Relaxed structures from a DFT study of an O vacancy holding one H in amorphous In-Ga oxide (In:Ga = 2:1)

They can include metastable forms and reference structures, such as a clean host or a free molecule. Learned potentials proposed many of the starting structures, and made any amorphous part.

A periodic cell (Ga24HIn48O107, charge +1), relaxed in r2SCAN:
180
Lattice="13.1928 0 0 0 13.1928 0 0 0 13.1928" pbc="T T T"
O 9.304 3.269 0.118
In 1.239 6.935 0.122
O 12.437 8.081 0.118
O 4.558 10.527 0.093
O 3.973 2.782 0.255
In 8.333 9.243 0.323
In 11.34 12.218 0.262
In 4.687 7.183 0.416
Ga 0.304 1.732 0.466
O 6.618 2.631 0.612
In 3.18 12.016 0.562
In 8.079 12.339 0.706
O 9.612 0.54 0.81
In 0.53 9.717 0.757
Ga 10.942 7.091 0.892
O 6.628 8.06 0.874
O 1.731 0.337 1.093
Ga 10.735 4.217 1.198
Ga 5.238 3.689 1.332
O 5.507 5.441 1.288
In 7.506 6.126 1.298
O 4.597 0.258 1.412
O 12.316 0.685 1.521
O 1.418 2.954 1.484
O 7.223 10.7 1.618
O 9.652 5.811 1.653
In 8.37 2.151 1.798
O 1.893 10.888 1.84
O 12.192 10.971 1.827
O 3.858 8.304 1.931
In 5.37 9.722 1.87
O 12.233 5.13 2.109
O 1.101 7.81 2.13
In 3.069 1.66 2.219
O 9.187 8.919 2.191
O 10.324 2.82 2.375
O 7.366 0.28 2.45
Ga 0.431 4.04 2.594
O 11.357 7.682 2.649
In 0.507 12.618 2.659
O 4.349 3.225 2.91
O 4.329 11.334 2.943
In 10.92 9.797 2.988
Ga 5.614 12.771 2.982
Ga 11.425 1.571 3.191
O 7.35 3.173 3.324
O 7.466 6.404 3.321
O 1.533 5.225 3.49
In 13 6.747 3.596
In 2.711 7.767 3.629
Ga 2.665 10.813 3.594
O 12.795 2.797 3.671
In 9.632 6.471 3.676
In 8.014 9.809 3.719
O 9.502 11.283 3.772
O 2.12 0.846 3.941
O 6.055 8.933 3.851
O 4.807 0.877 4.039
O 4.229 6.425 4.072
Ga 5.968 7.022 4.132
O 12.375 0.196 4.171
Ga 5.788 2.51 4.24
O 1.133 11.464 4.34
O 6.599 11.719 4.298
O 9.812 1.366 4.385
In 8.374 12.946 4.419
In 3.325 4.56 4.506
O 9.564 4.566 4.493
Ga 8.612 2.969 4.734
O 3.22 9.575 4.844
O 11.895 9.681 4.804
O 9.139 8.121 4.867
O 11.496 6.434 5.14
O 1.12 7.564 5.089
In 0.623 1.888 5.245
O 5.232 3.939 5.244
Ga 3.385 0.391 5.301
O 7.149 1.586 5.266
In 12.461 11.561 5.435
In 5.555 10.333 5.481
H 3.534 11.977 5.586
O 2.326 3.164 5.686
In 11.004 4.493 5.942
O 6.42 6.907 5.939
In 10.883 8.351 6.14
O 7.522 9.704 6.106
O 12.124 2.671 6.349
Ga 7.902 7.897 6.332
In 10.391 1.136 6.546
O 9.272 2.992 6.489
O 8.72 12.911 6.564
O 1.713 0.775 6.746
O 4.352 1.176 6.692
In 5.528 5.111 6.878
Ga 0.869 7.526 6.901
In 2.505 10.449 6.893
O 11.869 12.937 6.873
In 6.428 0.686 6.995
O 3.628 6.051 6.95
O 4.571 9.701 7.2
O 10.44 10.193 7.243
O 0.509 11.01 7.217
Ga 2.94 2.312 7.305
O 6.292 11.791 7.261
O 9.276 7.536 7.493
In 8.495 11.04 7.506
O 12.402 8.123 7.646
O 0.751 5.918 7.791
O 7.228 4.74 7.937
O 2.089 8.598 7.902
O 4.161 3.676 7.991
O 11.091 4.773 7.976
In 4.122 7.783 7.975
In 0.398 12.974 8.112
O 1.452 3.124 8.39
O 3.355 11.73 8.448
In 12.267 3.084 8.453
In 8.658 3.242 8.477
In 2.471 5.006 8.511
In 12.063 10.114 8.516
Ga 5.119 11.112 8.536
O 7.095 1.746 8.641
O 10.31 1.864 8.612
O 5.945 7.165 8.727
In 12.276 6.123 9.081
Ga 9.315 8.187 9.218
O 8.092 9.703 9.157
O 12.806 1.315 9.357
O 3.388 1.46 9.523
Ga 7.046 5.702 9.502
O 12.092 11.96 9.584
O 3.084 6.826 9.711
In 4.818 3.039 9.831
O 8.942 12.276 9.831
O 5.55 12.531 9.844
In 10.738 0.371 9.973
O 4.972 9.931 9.985
Ga 3.468 12.858 9.964
O 10.624 7.002 10.051
O 1.512 12.74 10.129
In 1.432 1.943 10.164
O 12.563 4.242 10.246
O 8.507 4.449 10.224
O 10.44 9.586 10.228
O 0.234 9.792 10.169
In 7.369 0.505 10.348
O 8.048 7.162 10.251
In 1.715 8.315 10.341
In 6.407 8.489 10.367
O 5.657 4.9 10.474
O 3.1 4.209 10.635
O 0.091 7.075 10.694
Ga 8.957 10.664 10.784
Ga 0.253 11.562 10.831
Ga 4.14 5.924 11.012
O 8.974 1.675 11.206
O 6.094 2.129 11.166
In 11.724 8.361 11.364
In 9.386 6.033 11.536
O 5.094 7.421 11.607
In 5.53 11.226 11.629
O 7.398 9.966 11.692
O 11.428 0.48 11.928
In 7.647 3.437 11.939
O 3.844 12.825 11.859
Ga 12.439 4.376 12.036
O 1.201 2.252 12.12
O 6.786 12.858 12.348
O 1.826 8.735 12.445
Ga 10.258 1.771 12.642
O 7.712 5.436 12.592
O 13.114 11.316 12.586
In 2.409 3.91 12.682
O 11.091 5.488 12.741
O 9.817 7.878 12.738
O 9.552 11.101 12.743
In 5.243 1.139 12.806
O 3.177 5.945 12.759
O 0.683 5.026 12.945
O 11.907 2.923 13.146

A periodic cell (Ga24HIn48O107, charge +1), relaxed in HSE06:
180
Lattice="13.1928 0 0 0 13.1928 0 0 0 13.1928" pbc="T T T"
O 12.43 8.048 0.144
O 4.589 10.542 0.095
In 11.298 12.206 0.13
O 3.961 2.807 0.249
O 9.292 3.261 0.163
In 1.274 6.913 0.231
In 8.309 9.226 0.306
Ga 0.252 1.764 0.39
In 4.707 7.153 0.468
O 6.605 2.625 0.627
In 0.487 9.756 0.568
In 3.245 12.011 0.64
In 8.058 12.316 0.701
O 9.575 0.514 0.755
Ga 10.908 7.071 0.928
O 6.64 8.037 0.898
O 1.814 0.272 1.201
Ga 10.715 4.155 1.233
O 12.342 0.597 1.27
Ga 5.219 3.674 1.349
O 5.522 5.422 1.331
In 7.51 6.107 1.337
O 4.636 0.313 1.432
O 1.368 2.914 1.451
O 7.23 10.662 1.609
O 12.138 10.869 1.645
O 9.644 5.768 1.688
In 8.352 2.112 1.803
O 1.841 10.791 1.771
In 5.361 9.729 1.88
O 3.885 8.301 1.957
O 9.231 8.884 2.135
O 12.205 4.975 2.178
O 1.156 7.583 2.212
In 3.034 1.658 2.264
O 10.334 2.697 2.367
O 7.395 0.244 2.463
In 0.36 12.499 2.459
Ga 0.363 3.851 2.667
O 11.376 7.615 2.673
O 4.333 3.218 2.926
In 10.939 9.781 2.946
O 4.272 11.375 2.85
Ga 5.612 12.79 2.991
Ga 11.343 1.431 3.243
O 7.36 3.135 3.337
O 7.467 6.439 3.345
Ga 2.613 10.86 3.542
O 1.427 4.972 3.647
In 13.013 6.616 3.612
O 12.82 2.497 3.693
In 9.648 6.438 3.699
In 2.718 7.808 3.663
In 8.024 9.713 3.658
O 9.445 11.192 3.759
O 11.959 12.961 3.762
O 6.055 8.949 3.89
O 4.843 0.875 4.073
O 2.192 1.154 4.123
O 4.21 6.432 4.096
Ga 5.956 7.022 4.164
O 1.144 11.682 4.224
Ga 5.803 2.501 4.265
O 6.574 11.728 4.291
In 8.398 12.881 4.427
O 9.775 1.354 4.452
O 9.567 4.536 4.5
In 3.338 4.55 4.522
O 11.916 9.697 4.749
Ga 8.605 2.944 4.761
O 3.091 9.623 4.8
O 9.153 8.105 4.856
O 1.125 7.465 5.071
O 5.255 3.952 5.242
O 11.477 6.425 5.154
O 7.164 1.583 5.303
In 12.474 11.594 5.33
Ga 3.408 0.454 5.351
In 0.766 2.18 5.412
In 5.675 10.37 5.554
H 3.498 12.024 5.578
O 2.395 3.377 5.951
In 10.944 4.537 6.004
O 6.441 6.902 5.96
In 10.908 8.391 6.102
O 7.584 9.695 6.146
Ga 7.931 7.883 6.329
O 12.172 2.816 6.381
O 9.269 3.015 6.523
In 10.376 1.164 6.568
O 8.787 12.866 6.557
O 12.008 13.125 6.643
O 4.408 1.207 6.731
O 1.769 0.883 6.824
In 5.532 5.092 6.894
Ga 0.893 7.501 6.874
In 2.523 10.464 6.883
In 6.452 0.691 7.02
O 3.67 6.064 6.991
O 0.532 11.07 7.107
O 4.582 9.724 7.17
O 10.536 10.229 7.225
O 6.331 11.798 7.275
Ga 3.028 2.31 7.456
O 9.311 7.574 7.487
In 8.581 11.019 7.508
O 12.42 8.122 7.593
O 0.744 5.932 7.82
O 2.127 8.591 7.786
O 7.218 4.757 7.969
O 11.042 4.798 8.022
In 4.127 7.806 7.977
In 0.399 13.016 8.021
O 4.214 3.713 8.082
O 3.38 11.745 8.449
In 12.265 3.135 8.492
O 1.453 3.162 8.491
In 8.65 3.254 8.511
In 2.473 5.021 8.479
In 12.178 10.081 8.472
Ga 5.136 11.134 8.536
O 7.186 1.701 8.642
O 10.31 1.87 8.613
O 5.923 7.204 8.77
In 12.242 6.164 9.061
Ga 9.308 8.177 9.226
O 8.167 9.728 9.165
O 12.789 1.323 9.303
O 3.405 1.507 9.505
Ga 7.013 5.72 9.525
O 12.142 11.967 9.463
O 3.057 6.87 9.724
O 5.556 12.56 9.843
In 10.769 0.339 9.898
O 0.539 9.945 9.935
O 8.968 12.294 9.863
In 4.766 3.12 9.951
O 5.016 9.96 9.981
Ga 3.509 12.898 9.953
O 10.559 6.966 10.063
O 1.547 12.839 10.086
In 1.409 1.894 10.158
O 8.466 4.455 10.249
O 10.502 9.584 10.244
O 12.499 4.308 10.255
O 8.021 7.176 10.269
In 7.376 0.518 10.367
In 1.702 8.322 10.371
In 6.379 8.482 10.421
O 5.638 4.964 10.534
O 13.182 7.224 10.605
O 3.091 4.277 10.683
Ga 0.326 11.604 10.713
Ga 8.981 10.658 10.777
Ga 4.098 5.975 11.045
O 8.892 1.746 11.233
O 6.068 2.142 11.175
In 11.585 8.274 11.44
In 9.345 6.001 11.545
In 5.527 11.249 11.623
O 5.041 7.468 11.659
O 7.398 9.959 11.682
O 11.351 0.499 11.84
O 3.851 12.829 11.866
In 7.627 3.432 11.973
Ga 12.399 4.422 12.042
O 1.229 2.233 12.104
O 13.061 11.31 12.427
O 6.776 12.861 12.351
O 1.793 8.686 12.456
Ga 10.209 1.768 12.615
O 7.706 5.42 12.634
In 2.386 3.916 12.692
O 9.529 11.082 12.716
In 5.226 1.148 12.811
O 11.06 5.511 12.765
O 3.177 5.948 12.825
O 9.793 7.85 12.751
O 0.679 5.06 12.88
O 11.878 2.938 13.1

A periodic cell (Ga24HIn48O107, charge +1), relaxed in r2SCAN:
180
Lattice="13.1928 0 0 0 13.1928 0 0 0 13.1928" pbc="T T T"
O 4.012 2.85 0.141
O 9.291 3.272 0.124
In 1.252 6.947 0.064
O 12.472 8.096 0.099
O 4.607 10.529 0.126
In 11.365 12.216 0.22
In 8.383 9.239 0.348
In 4.707 7.18 0.425
Ga 0.383 1.661 0.489
O 6.609 2.655 0.641
In 3.217 12.002 0.639
In 0.591 9.732 0.736
In 8.094 12.345 0.723
O 9.607 0.555 0.828
Ga 10.99 7.052 0.84
O 6.674 8.057 0.876
O 1.729 0.297 1.152
Ga 10.73 4.188 1.204
Ga 5.188 3.689 1.325
O 5.505 5.44 1.315
In 7.512 6.107 1.289
O 4.589 0.313 1.431
O 12.319 0.641 1.457
O 1.468 2.905 1.505
O 9.662 5.807 1.627
O 7.309 10.692 1.657
In 8.332 2.155 1.804
O 12.21 10.925 1.765
O 3.908 8.315 1.927
In 5.443 9.71 1.87
O 1.903 10.895 1.905
O 12.216 5.049 2.145
O 1.145 7.768 2.107
O 9.225 8.927 2.245
In 3.032 1.551 2.402
O 10.282 2.801 2.387
O 7.335 0.282 2.475
Ga 0.408 3.945 2.588
O 11.411 7.627 2.606
In 0.388 12.546 2.724
O 4.299 3.202 2.898
In 11.017 9.718 2.929
O 4.348 11.344 2.869
Ga 5.572 12.798 3.009
Ga 11.335 1.48 3.142
O 7.482 6.355 3.317
O 7.305 3.109 3.401
O 1.482 5.145 3.503
O 12.798 2.607 3.599
In 9.646 6.52 3.629
In 13.058 6.69 3.57
In 2.752 7.792 3.607
Ga 2.741 10.835 3.649
O 6.12 8.904 3.83
In 8.065 9.827 3.78
O 9.55 11.334 3.893
O 1.938 0.619 4.003
O 12.008 13.144 4.024
O 4.669 0.854 4.057
O 4.244 6.406 4.066
Ga 5.993 7 4.12
O 0.987 11.101 4.226
Ga 5.735 2.429 4.3
O 6.564 11.696 4.309
O 9.717 1.437 4.413
In 3.324 4.544 4.441
O 9.612 4.62 4.457
In 8.246 13.025 4.457
Ga 8.637 3.06 4.7
O 3.368 9.537 4.795
O 11.763 9.763 4.83
O 9.123 8.11 4.889
O 11.527 6.475 5.116
O 1.156 7.569 5.064
H 0.716 11.115 5.161
In 0.592 1.911 5.267
O 5.186 3.884 5.272
O 7.052 1.472 5.37
In 5.504 10.264 5.429
Ga 3.181 0.022 5.496
In 11.08 11.667 5.465
O 2.284 3.179 5.628
O 6.425 6.907 5.938
In 10.991 4.596 5.963
In 10.903 8.326 6.128
O 7.505 9.725 6.122
O 12.113 2.778 6.325
Ga 7.892 7.915 6.361
O 9.116 12.697 6.384
O 9.201 3.105 6.483
In 10.366 1.311 6.55
O 4.191 1.091 6.719
O 1.65 0.809 6.757
O 11.844 13.095 6.777
In 5.513 5.109 6.868
Ga 0.937 7.591 6.886
O 3.656 6.081 7.001
In 2.599 10.631 6.958
In 6.188 0.764 7.109
Ga 2.896 2.37 7.238
O 10.464 10.299 7.176
O 0.55 11.039 7.216
O 4.657 9.767 7.257
O 6.417 11.892 7.374
O 9.305 7.602 7.505
O 12.432 8.147 7.618
In 8.448 11.068 7.573
O 0.801 5.987 7.804
O 7.208 4.779 7.942
O 2.144 8.685 7.872
O 4.159 3.645 7.986
O 11.13 4.844 7.988
In 4.159 7.839 7.983
In 0.312 12.965 8.025
O 1.457 3.139 8.387
In 12.164 10.137 8.418
In 12.285 3.14 8.453
In 8.613 3.28 8.494
In 2.489 5.036 8.539
O 7.115 1.751 8.65
O 10.286 1.947 8.612
Ga 5.205 11.149 8.6
O 3.446 11.773 8.571
O 5.991 7.23 8.736
In 12.337 6.161 9.108
Ga 9.349 8.203 9.249
O 8.109 9.712 9.183
O 12.772 1.328 9.3
Ga 7.038 5.745 9.508
O 12.074 11.972 9.531
O 3.403 1.485 9.682
O 3.117 6.902 9.712
O 8.95 12.287 9.811
In 10.731 0.407 9.937
In 4.777 3.081 9.884
O 5.606 12.568 9.913
O 5.021 9.959 10.034
O 10.671 7.024 10.067
O 1.497 12.778 10.134
Ga 3.464 12.878 10.061
In 1.398 1.894 10.15
O 8.498 4.479 10.228
O 10.46 9.607 10.207
O 0.234 9.811 10.154
O 12.588 4.263 10.258
O 8.082 7.179 10.266
In 1.757 8.383 10.325
In 7.384 0.526 10.376
In 6.443 8.513 10.406
O 5.641 4.94 10.462
O 3.074 4.291 10.613
O 0.157 7.11 10.716
Ga 8.991 10.684 10.798
Ga 0.237 11.594 10.793
Ga 4.137 5.973 11.017
O 8.988 1.694 11.201
O 6.11 2.16 11.173
In 11.775 8.418 11.345
In 9.413 6.042 11.534
O 5.125 7.438 11.629
O 7.44 9.986 11.724
In 5.566 11.248 11.671
O 11.411 0.482 11.892
In 7.646 3.454 11.948
O 3.854 12.806 11.923
O 1.155 2.275 12.108
Ga 12.457 4.338 12.056
O 1.871 8.773 12.438
O 6.798 12.894 12.394
O 13.12 11.309 12.546
Ga 10.264 1.774 12.649
O 7.718 5.455 12.576
In 2.399 3.915 12.67
O 11.117 5.49 12.733
O 9.848 7.89 12.741
O 9.582 11.113 12.745
In 5.227 1.165 12.811
O 3.18 5.967 12.755
O 0.681 5.018 12.982
O 11.888 2.917 13.169

A periodic cell (Ga24HIn48O107, charge +1), relaxed in HSE06:
180
Lattice="13.1928 0 0 0 13.1928 0 0 0 13.1928" pbc="T T T"
O 12.484 8.107 0.113
O 4.658 10.541 0.121
O 9.249 3.263 0.172
In 1.289 6.956 0.16
In 11.34 12.248 0.196
In 8.403 9.242 0.346
In 4.743 7.163 0.446
Ga 0.478 1.609 0.508
In 0.55 9.817 0.57
O 6.587 2.653 0.66
In 3.279 12.004 0.662
In 8.092 12.336 0.722
O 9.601 0.544 0.818
Ga 10.997 7.029 0.839
O 6.716 8.044 0.877
Ga 10.722 4.145 1.23
O 1.773 0.268 1.252
Ga 5.145 3.701 1.286
O 5.54 5.439 1.323
In 7.538 6.096 1.282
O 4.597 0.351 1.416
O 12.354 0.634 1.391
O 1.484 2.88 1.512
O 9.678 5.789 1.628
O 7.33 10.676 1.657
O 12.205 10.908 1.697
In 8.3 2.124 1.802
O 1.907 10.826 1.791
O 3.95 8.305 1.938
In 5.469 9.706 1.858
O 12.212 4.981 2.155
O 1.208 7.609 2.176
O 9.275 8.942 2.229
O 10.255 2.749 2.412
O 7.352 0.254 2.486
In 3.062 1.506 2.525
Ga 0.388 3.869 2.603
O 11.442 7.588 2.605
In 0.365 12.525 2.697
O 4.204 3.256 2.824
O 4.319 11.377 2.8
In 11.072 9.69 2.896
Ga 5.573 12.813 3.01
Ga 11.312 1.424 3.147
O 7.517 6.338 3.307
O 7.354 3.064 3.453
Ga 2.741 10.716 3.505
O 12.802 2.503 3.607
O 1.427 5.032 3.585
In 9.678 6.522 3.618
In 13.084 6.631 3.593
In 2.792 7.735 3.621
O 6.156 8.879 3.812
In 8.088 9.796 3.759
O 9.49 11.324 3.927
O 11.899 13.005 3.871
O 4.715 0.929 3.991
O 1.933 0.626 4.118
O 4.272 6.361 4.077
Ga 6.022 6.97 4.109
O 1.032 11.085 4.131
O 6.502 11.691 4.317
Ga 5.815 2.394 4.37
In 3.334 4.492 4.394
O 9.705 4.632 4.44
O 9.727 1.407 4.451
In 8.215 12.998 4.496
Ga 8.755 3.078 4.654
O 3.419 9.513 4.695
O 11.751 9.782 4.803
O 9.141 8.099 4.876
O 11.553 6.495 5.131
O 1.185 7.538 5.064
H 0.754 11.062 5.057
In 0.614 2.008 5.327
O 5.185 3.857 5.262
O 7.037 1.384 5.434
In 5.501 10.213 5.41
In 11.046 11.672 5.439
O 2.309 3.211 5.684
Ga 2.991 13.159 5.673
O 6.451 6.878 5.922
In 11.016 4.637 5.992
In 10.915 8.35 6.114
O 7.501 9.705 6.112
Ga 7.905 7.901 6.339
O 12.127 2.838 6.353
O 9.141 12.676 6.403
O 9.207 3.132 6.469
In 10.341 1.324 6.567
O 11.883 13.176 6.617
O 4.152 1.063 6.734
O 1.609 0.858 6.829
In 5.491 5.096 6.853
Ga 0.951 7.601 6.879
In 2.581 10.686 6.999
O 3.679 6.096 7.064
In 6.139 0.729 7.154
O 4.649 9.784 7.242
O 10.486 10.307 7.167
O 0.52 11.067 7.237
Ga 2.917 2.395 7.283
O 6.439 11.88 7.415
O 9.312 7.625 7.488
In 8.45 11.038 7.546
O 12.438 8.161 7.593
O 0.812 6.018 7.831
O 2.155 8.717 7.819
O 7.166 4.78 7.946
O 4.172 3.645 8.024
O 11.131 4.869 8.001
In 4.149 7.87 8.008
In 0.222 12.987 7.994
O 1.465 3.156 8.424
In 12.176 10.128 8.421
In 12.262 3.166 8.481
In 8.567 3.279 8.472
O 7.152 1.707 8.632
O 10.261 1.957 8.608
In 2.486 5.055 8.553
Ga 5.212 11.148 8.613
O 3.455 11.759 8.635
O 5.975 7.264 8.758
In 12.326 6.183 9.098
Ga 9.337 8.203 9.238
O 8.146 9.73 9.181
O 12.742 1.347 9.289
Ga 7.002 5.753 9.505
O 12.041 12 9.49
O 3.398 1.514 9.734
O 3.094 6.972 9.737
In 10.695 0.429 9.948
O 8.952 12.31 9.867
O 5.607 12.591 9.928
In 4.723 3.132 9.959
O 10.631 7.011 10.049
O 5.071 9.974 10.046
In 1.372 1.877 10.149
O 0.297 9.883 10.108
O 1.492 12.831 10.128
Ga 3.468 12.902 10.085
O 8.462 4.474 10.213
O 10.477 9.601 10.223
O 12.566 4.292 10.265
O 8.066 7.179 10.256
In 1.714 8.4 10.348
In 7.381 0.541 10.385
In 6.445 8.509 10.436
O 5.6 4.984 10.471
O 3.038 4.365 10.611
O 0.088 7.178 10.67
Ga 0.227 11.642 10.734
Ga 9.004 10.686 10.798
Ga 4.107 6.027 11.034
O 8.968 1.726 11.219
O 6.114 2.181 11.162
In 11.691 8.358 11.381
In 9.392 6.029 11.51
O 5.12 7.463 11.658
O 7.461 9.982 11.724
In 5.59 11.266 11.667
O 11.377 0.507 11.876
O 3.858 12.809 11.941
In 7.649 3.448 11.954
O 1.15 2.265 12.114
Ga 12.433 4.37 12.064
O 1.846 8.757 12.442
O 6.799 12.908 12.406
O 13.092 11.389 12.484
O 7.73 5.442 12.575
Ga 10.254 1.797 12.658
In 2.372 3.934 12.66
O 11.106 5.54 12.702
O 9.856 7.887 12.743
In 5.223 1.186 12.8
O 3.185 5.986 12.789
O 9.583 11.114 12.756
O 0.681 5.057 12.947
O 4.056 2.933 13.185
O 11.824 2.965 13.158

A periodic cell (Ga24HIn48O107, charge +1), relaxed in r2SCAN:
180
Lattice="13.1928 0 0 0 13.1928 0 0 0 13.1928" pbc="T T T"
O 9.315 3.265 0.139
In 1.192 6.926 0.061
O 12.4 8.069 0.111
O 4.532 10.511 0.095
O 4.006 2.806 0.257
In 8.32 9.247 0.322
In 11.326 12.201 0.297
In 4.684 7.167 0.371
Ga 0.337 1.698 0.493
O 6.64 2.63 0.629
In 3.195 12.01 0.643
In 8.075 12.339 0.737
O 9.613 0.536 0.845
O 6.619 8.05 0.847
In 0.512 9.683 0.799
Ga 10.911 7.106 0.897
O 1.726 0.315 1.136
Ga 10.742 4.214 1.204
Ga 5.257 3.686 1.346
O 5.494 5.442 1.287
In 7.499 6.126 1.288
O 4.606 0.291 1.45
O 1.45 2.938 1.527
O 12.32 0.671 1.555
O 7.203 10.693 1.621
O 9.651 5.807 1.651
In 8.381 2.151 1.827
O 3.847 8.268 1.884
In 5.356 9.693 1.857
O 1.872 10.869 1.871
O 12.178 10.962 1.865
O 12.227 5.117 2.134
O 1.074 7.795 2.087
O 9.175 8.914 2.19
In 3.06 1.62 2.303
O 10.33 2.83 2.398
O 7.36 0.284 2.476
Ga 0.436 4.033 2.607
O 11.339 7.681 2.66
In 0.494 12.579 2.707
O 4.365 3.198 2.918
O 4.316 11.337 2.887
In 10.9 9.794 3.018
Ga 5.604 12.775 3.005
Ga 11.427 1.565 3.198
O 7.338 3.167 3.342
O 7.459 6.395 3.31
O 1.54 5.241 3.479
In 12.978 6.741 3.593
In 2.692 7.721 3.57
Ga 2.672 10.808 3.608
O 12.815 2.77 3.671
In 9.614 6.464 3.685
In 7.99 9.807 3.717
O 6.042 8.924 3.832
O 9.477 11.281 3.763
O 2.082 0.705 3.951
O 4.229 6.398 4.037
O 4.768 0.845 4.098
Ga 5.957 7.019 4.11
O 12.359 0.18 4.217
Ga 5.771 2.484 4.243
O 6.582 11.718 4.313
O 9.801 1.369 4.392
O 1.088 11.341 4.384
In 8.369 12.942 4.421
In 3.336 4.541 4.469
O 9.532 4.572 4.533
Ga 8.598 2.966 4.758
O 3.275 9.491 4.755
O 11.85 9.689 4.845
O 9.11 8.121 4.871
O 1.092 7.588 5.054
In 0.61 1.818 5.24
O 11.471 6.427 5.151
Ga 3.36 0.077 5.314
O 7.134 1.587 5.277
O 5.212 3.896 5.27
In 5.494 10.334 5.457
In 12.427 11.562 5.506
O 2.346 3.095 5.584
O 6.402 6.902 5.92
In 10.993 4.494 5.964
O 7.466 9.706 6.1
In 10.845 8.347 6.155
O 12.099 2.657 6.324
Ga 7.867 7.907 6.334
O 9.265 2.979 6.519
In 10.389 1.12 6.551
In 2.476 10.558 6.642
O 8.722 12.914 6.556
O 1.672 0.765 6.784
O 4.28 0.937 6.813
In 5.536 5.112 6.864
O 3.656 6.073 6.918
Ga 0.839 7.613 6.871
In 6.46 0.691 7.007
O 11.877 12.955 6.957
Ga 2.915 2.29 7.212
O 4.534 9.804 7.237
O 10.397 10.206 7.249
O 0.489 11.016 7.266
O 6.358 11.819 7.348
O 9.239 7.542 7.499
In 8.462 11.038 7.505
O 12.369 8.147 7.648
O 0.749 6.001 7.766
O 2.087 8.697 7.805
H 3.746 12.893 7.757
O 4.144 3.618 7.949
O 7.218 4.752 7.946
In 4.09 7.848 7.925
O 11.113 4.738 8.018
O 1.425 3.206 8.223
In 0.441 12.965 8.221
O 3.486 12.092 8.318
In 12.246 3.01 8.425
In 2.476 5.043 8.39
In 8.653 3.244 8.5
In 12.024 10.134 8.511
O 10.335 1.85 8.644
Ga 5.16 11.154 8.578
O 7.111 1.744 8.658
O 5.911 7.206 8.701
In 12.305 6.094 9.089
Ga 9.285 8.184 9.227
O 8.036 9.702 9.159
O 12.93 1.333 9.442
Ga 6.997 5.719 9.502
O 3.264 1.501 9.625
O 3.042 6.842 9.649
O 12.09 11.946 9.64
In 4.756 3.028 9.834
O 8.933 12.281 9.856
O 5.524 12.563 9.918
In 10.747 0.351 10.004
O 10.622 6.976 10.038
O 4.889 9.985 9.995
O 1.585 12.381 10.094
Ga 3.389 12.945 10.142
In 1.407 2.42 10.171
O 8.467 4.45 10.232
O 10.375 9.56 10.232
O 0.088 9.675 10.215
O 12.745 4.138 10.263
O 8.011 7.163 10.255
In 1.669 8.295 10.325
In 6.368 8.528 10.332
In 7.361 0.511 10.376
O 5.552 4.921 10.408
O 2.968 4.167 10.599
O 0.095 6.989 10.746
Ga 8.924 10.663 10.791
Ga 0.229 11.452 10.88
Ga 4.075 5.957 10.967
O 8.969 1.679 11.233
O 6.072 2.153 11.168
In 11.712 8.343 11.347
In 9.362 6.032 11.531
O 5.054 7.444 11.561
O 7.359 9.974 11.692
In 5.519 11.246 11.668
O 11.411 0.457 11.96
In 7.661 3.413 11.957
Ga 12.444 4.357 12.049
O 3.844 12.861 11.961
O 1.266 2.201 12.167
O 1.794 8.732 12.418
O 6.785 12.876 12.383
O 7.686 5.419 12.585
O 13.07 11.256 12.627
Ga 10.265 1.761 12.672
O 11.082 5.462 12.715
O 3.16 5.938 12.7
O 9.785 7.861 12.734
In 5.249 1.16 12.837
In 2.414 3.899 12.761
O 9.527 11.092 12.761
O 0.671 4.992 13.004
O 11.921 2.903 13.159
